Relaxed structures from a DFT study of Mn at the Σ5 (210)[001] symmetric tilt grain boundary in fcc Cu

They can include metastable forms and reference structures, such as a clean host or a free molecule. Learned potentials proposed many of the starting structures, and made any amorphous part.

A bicrystal and its third vector (Cu179Mn, net moment 4.4 μB), relaxed in r2SCAN:
180
Lattice="10.727 0 0 3.5757 7.9954 0.0002 0.0001 0.0005 24.7136" pbc="T T T"
Cu 2.682 3.899 0
Cu 6.258 3.899 0
Cu 9.833 3.899 0
Cu 4.47 7.895 -0.001
Cu 8.046 7.895 0
Cu 11.621 7.894 0
Cu 4.468 2.352 1.133
Cu 8.044 2.353 1.133
Cu 11.619 2.353 1.133
Cu 6.256 6.35 1.133
Cu 9.831 6.349 1.133
Cu 13.407 6.349 1.133
Cu 2.68 0.764 1.669
Cu 6.256 0.764 1.668
Cu 9.832 0.764 1.668
Cu 4.469 4.762 1.67
Cu 8.044 4.762 1.671
Cu 11.62 4.762 1.669
Cu 2.681 3.198 2.559
Cu 6.256 3.198 2.56
Cu 9.832 3.198 2.56
Cu 4.469 7.195 2.561
Cu 8.044 7.195 2.561
Cu 11.62 7.195 2.561
Cu 0.893 1.557 3.4
Cu 4.469 1.558 3.401
Cu 8.044 1.558 3.4
Cu 2.681 5.555 3.403
Cu 6.256 5.555 3.403
Cu 9.833 5.556 3.403
Cu 4.468 3.976 4.155
Cu 8.044 3.977 4.154
Cu 11.62 3.976 4.154
Cu 6.256 7.974 4.154
Cu 9.832 7.975 4.153
Cu 13.408 7.974 4.153
Cu 2.681 2.379 4.961
Cu 6.257 2.38 4.965
Cu 9.832 2.379 4.963
Cu 4.468 6.376 4.968
Cu 8.044 6.376 4.966
Cu 11.621 6.375 4.967
Cu 0.891 0.776 5.777
Cu 4.47 0.776 5.777
Cu 8.045 0.776 5.778
Cu 2.683 4.769 5.784
Cu 6.255 4.774 5.783
Cu 9.832 4.772 5.781
Cu 4.468 3.179 6.558
Cu 8.043 3.183 6.556
Cu 11.621 3.177 6.556
Cu 6.255 7.178 6.557
Cu 9.834 7.176 6.555
Cu 13.406 7.174 6.556
Cu 2.68 1.578 7.365
Cu 6.26 1.579 7.368
Cu 9.828 1.579 7.368
Cu 4.465 5.572 7.378
Cu 8.045 5.577 7.373
Cu 11.622 5.566 7.371
Cu 2.679 3.968 8.196
Cu 6.257 3.979 8.185
Cu 9.833 3.975 8.184
Cu 4.461 7.978 8.173
Cu 8.05 7.978 8.172
Cu 11.622 7.971 8.176
Cu 4.474 2.397 8.937
Cu 8.045 2.401 8.939
Cu 11.614 2.397 8.938
Cu 6.251 6.402 8.938
Cu 9.848 6.39 8.933
Cu 13.396 6.385 8.939
Cu 2.679 0.775 9.766
Cu 6.274 0.757 9.768
Cu 9.815 0.758 9.768
Cu 4.466 4.745 9.788
Cu 11.619 4.747 9.793
Cu 8.046 4.771 9.772
Cu 4.445 7.187 10.624
Cu 8.065 7.195 10.619
Cu 2.68 3.172 10.707
Cu 6.282 3.203 10.657
Cu 9.808 3.206 10.664
Cu 11.624 7.185 10.683
Cu 0.847 1.616 11.21
Cu 4.514 1.62 11.21
Cu 8.045 1.598 11.222
Cu 2.683 5.589 11.22
Cu 6.258 5.607 11.213
Cu 9.828 5.607 11.219
Cu 6.241 0.045 12.356
Cu 9.845 0.041 12.356
Mn 2.682 0.095 12.356
Cu 4.492 4.051 12.356
Cu 8.038 4.061 12.356
Cu 11.598 4.053 12.356
Cu 0.847 1.617 13.503
Cu 4.514 1.621 13.503
Cu 8.045 1.599 13.491
Cu 2.683 5.589 13.492
Cu 6.258 5.607 13.499
Cu 9.828 5.608 13.493
Cu 2.68 3.173 14.006
Cu 9.808 3.207 14.048
Cu 11.624 7.186 14.03
Cu 6.282 3.203 14.056
Cu 4.445 7.187 14.089
Cu 8.065 7.196 14.093
Cu 2.679 0.776 14.947
Cu 6.274 0.758 14.945
Cu 9.815 0.759 14.945
Cu 4.466 4.745 14.925
Cu 11.62 4.748 14.92
Cu 8.046 4.772 14.941
Cu 4.474 2.397 15.775
Cu 8.045 2.401 15.773
Cu 11.614 2.398 15.774
Cu 6.251 6.403 15.774
Cu 9.848 6.391 15.779
Cu 13.396 6.386 15.774
Cu 2.679 3.969 16.516
Cu 6.257 3.98 16.528
Cu 9.834 3.976 16.529
Cu 4.461 7.979 16.54
Cu 8.05 7.979 16.541
Cu 11.622 7.972 16.537
Cu 2.68 1.579 17.348
Cu 6.26 1.58 17.344
Cu 9.829 1.58 17.345
Cu 4.465 5.573 17.334
Cu 8.045 5.578 17.34
Cu 11.622 5.567 17.341
Cu 4.468 3.18 18.154
Cu 8.044 3.184 18.157
Cu 11.621 3.178 18.157
Cu 6.255 7.179 18.155
Cu 9.834 7.177 18.158
Cu 13.406 7.175 18.156
Cu 0.892 0.777 18.935
Cu 4.47 0.777 18.935
Cu 8.045 0.777 18.935
Cu 2.683 4.77 18.928
Cu 6.255 4.775 18.929
Cu 9.832 4.773 18.932
Cu 6.257 2.381 19.748
Cu 9.832 2.38 19.749
Cu 4.468 6.377 19.745
Cu 8.044 6.377 19.746
Cu 11.621 6.376 19.746
Cu 2.681 2.379 19.751
Cu 4.469 3.977 20.558
Cu 8.044 3.978 20.559
Cu 11.62 3.977 20.559
Cu 6.256 7.975 20.559
Cu 9.833 7.976 20.559
Cu 13.408 7.975 20.559
Cu 0.893 1.558 21.313
Cu 4.47 1.559 21.312
Cu 8.044 1.559 21.312
Cu 2.681 5.555 21.309
Cu 6.256 5.556 21.31
Cu 9.833 5.557 21.31
Cu 2.682 3.199 22.154
Cu 6.257 3.199 22.153
Cu 9.832 3.199 22.153
Cu 4.469 7.195 22.152
Cu 8.045 7.196 22.152
Cu 11.62 7.196 22.152
Cu 2.681 0.765 23.044
Cu 6.257 0.765 23.045
Cu 9.832 0.765 23.044
Cu 4.469 4.763 23.043
Cu 8.044 4.763 23.042
Cu 11.62 4.763 23.043
Cu 4.468 2.353 23.58
Cu 8.044 2.354 23.58
Cu 11.619 2.354 23.58
Cu 6.256 6.351 23.58
Cu 9.832 6.35 23.579
Cu 13.407 6.35 23.579

A bicrystal and its third vector (Cu59Mn, net moment 4.2 μB), relaxed in r2SCAN:
60
Lattice="5.3635 -3.9977 -0.0001 1.7878 3.9977 0.0001 0 0.0008 24.8237" pbc="T T T"
Cu 0.889 -0.082 0
Cu 4.465 -0.081 0
Cu 2.679 -1.632 1.135
Cu 6.254 -1.632 1.135
Cu 4.466 -3.221 1.679
Cu 2.679 0.778 1.678
Cu 4.467 -0.785 2.565
Cu 2.679 3.213 2.564
Cu 0.892 1.575 3.406
Cu 4.468 1.574 3.406
Cu 2.68 -0.006 4.162
Cu 6.256 -0.006 4.164
Cu 4.468 -1.603 4.974
Cu 2.681 2.395 4.972
Cu 0.894 0.792 5.788
Cu 4.468 0.79 5.786
Cu 2.681 -0.805 6.568
Cu 6.259 -0.804 6.569
Cu 4.469 -2.404 7.38
Cu 2.684 1.591 7.38
Cu 0.898 -0.009 8.189
Cu 4.469 -0.001 8.182
Cu 6.262 -1.595 8.95
Cu 2.681 -1.582 8.963
Cu 4.481 -3.223 9.774
Cu 2.676 0.785 9.801
Cu 4.498 -0.766 10.618
Cu 2.658 3.189 10.681
Cu 0.846 1.618 11.259
Cu 4.523 1.638 11.251
Cu 6.246 0.035 12.412
Mn 2.704 0.104 12.412
Cu 0.847 1.618 13.566
Cu 4.523 1.637 13.572
Cu 2.659 3.188 14.143
Cu 4.498 -0.767 14.206
Cu 2.676 0.784 15.024
Cu 4.481 -3.223 15.05
Cu 2.681 -1.583 15.86
Cu 6.263 -1.595 15.874
Cu 0.898 -0.009 16.635
Cu 4.469 -0.002 16.642
Cu 4.469 -2.404 17.444
Cu 2.685 1.591 17.444
Cu 2.681 -0.805 18.256
Cu 6.259 -0.804 18.255
Cu 0.895 0.792 19.036
Cu 4.468 0.79 19.038
Cu 4.468 -1.603 19.85
Cu 2.681 2.395 19.852
Cu 2.68 -0.006 20.662
Cu 6.257 -0.006 20.66
Cu 0.892 1.575 21.418
Cu 4.468 1.574 21.418
Cu 4.467 -0.785 22.259
Cu 2.68 3.213 22.26
Cu 4.466 -3.22 23.145
Cu 2.679 0.778 23.146
Cu 2.679 -1.631 23.689
Cu 6.255 -1.631 23.689

A bicrystal and its third vector (Cu29Mn, net moment 4.2 μB), relaxed in r2SCAN:
30
Lattice="3.5757 0 0 -1.7878 3.9977 0 0 -0.0002 24.9742" pbc="T T T"
Cu -0.896 3.909 0.001
Cu 0.892 2.356 1.135
Cu 2.68 0.768 1.684
Cu -0.896 3.203 2.567
Cu 0.892 1.567 3.409
Cu 0.892 3.982 4.168
Cu -0.896 2.387 4.98
Cu 0.892 0.783 5.791
Cu 0.892 3.183 6.579
Cu 2.68 1.582 7.389
Cu -0.896 3.985 8.189
Cu 0.892 2.395 8.974
Cu 2.679 0.775 9.804
Cu -0.896 3.206 10.631
Cu 0.891 1.633 11.303
Mn 2.679 0.076 12.488
Cu 0.891 1.634 13.673
Cu -0.897 3.206 14.346
Cu 2.679 0.776 15.172
Cu 0.891 2.396 16.002
Cu -0.897 3.986 16.787
Cu 2.679 1.583 17.587
Cu 0.891 3.183 18.397
Cu 0.891 0.783 19.185
Cu -0.897 2.387 19.996
Cu 0.891 3.983 20.807
Cu 0.891 1.567 21.566
Cu -0.897 3.204 22.409
Cu 2.679 0.768 23.292
Cu 0.891 2.356 23.84
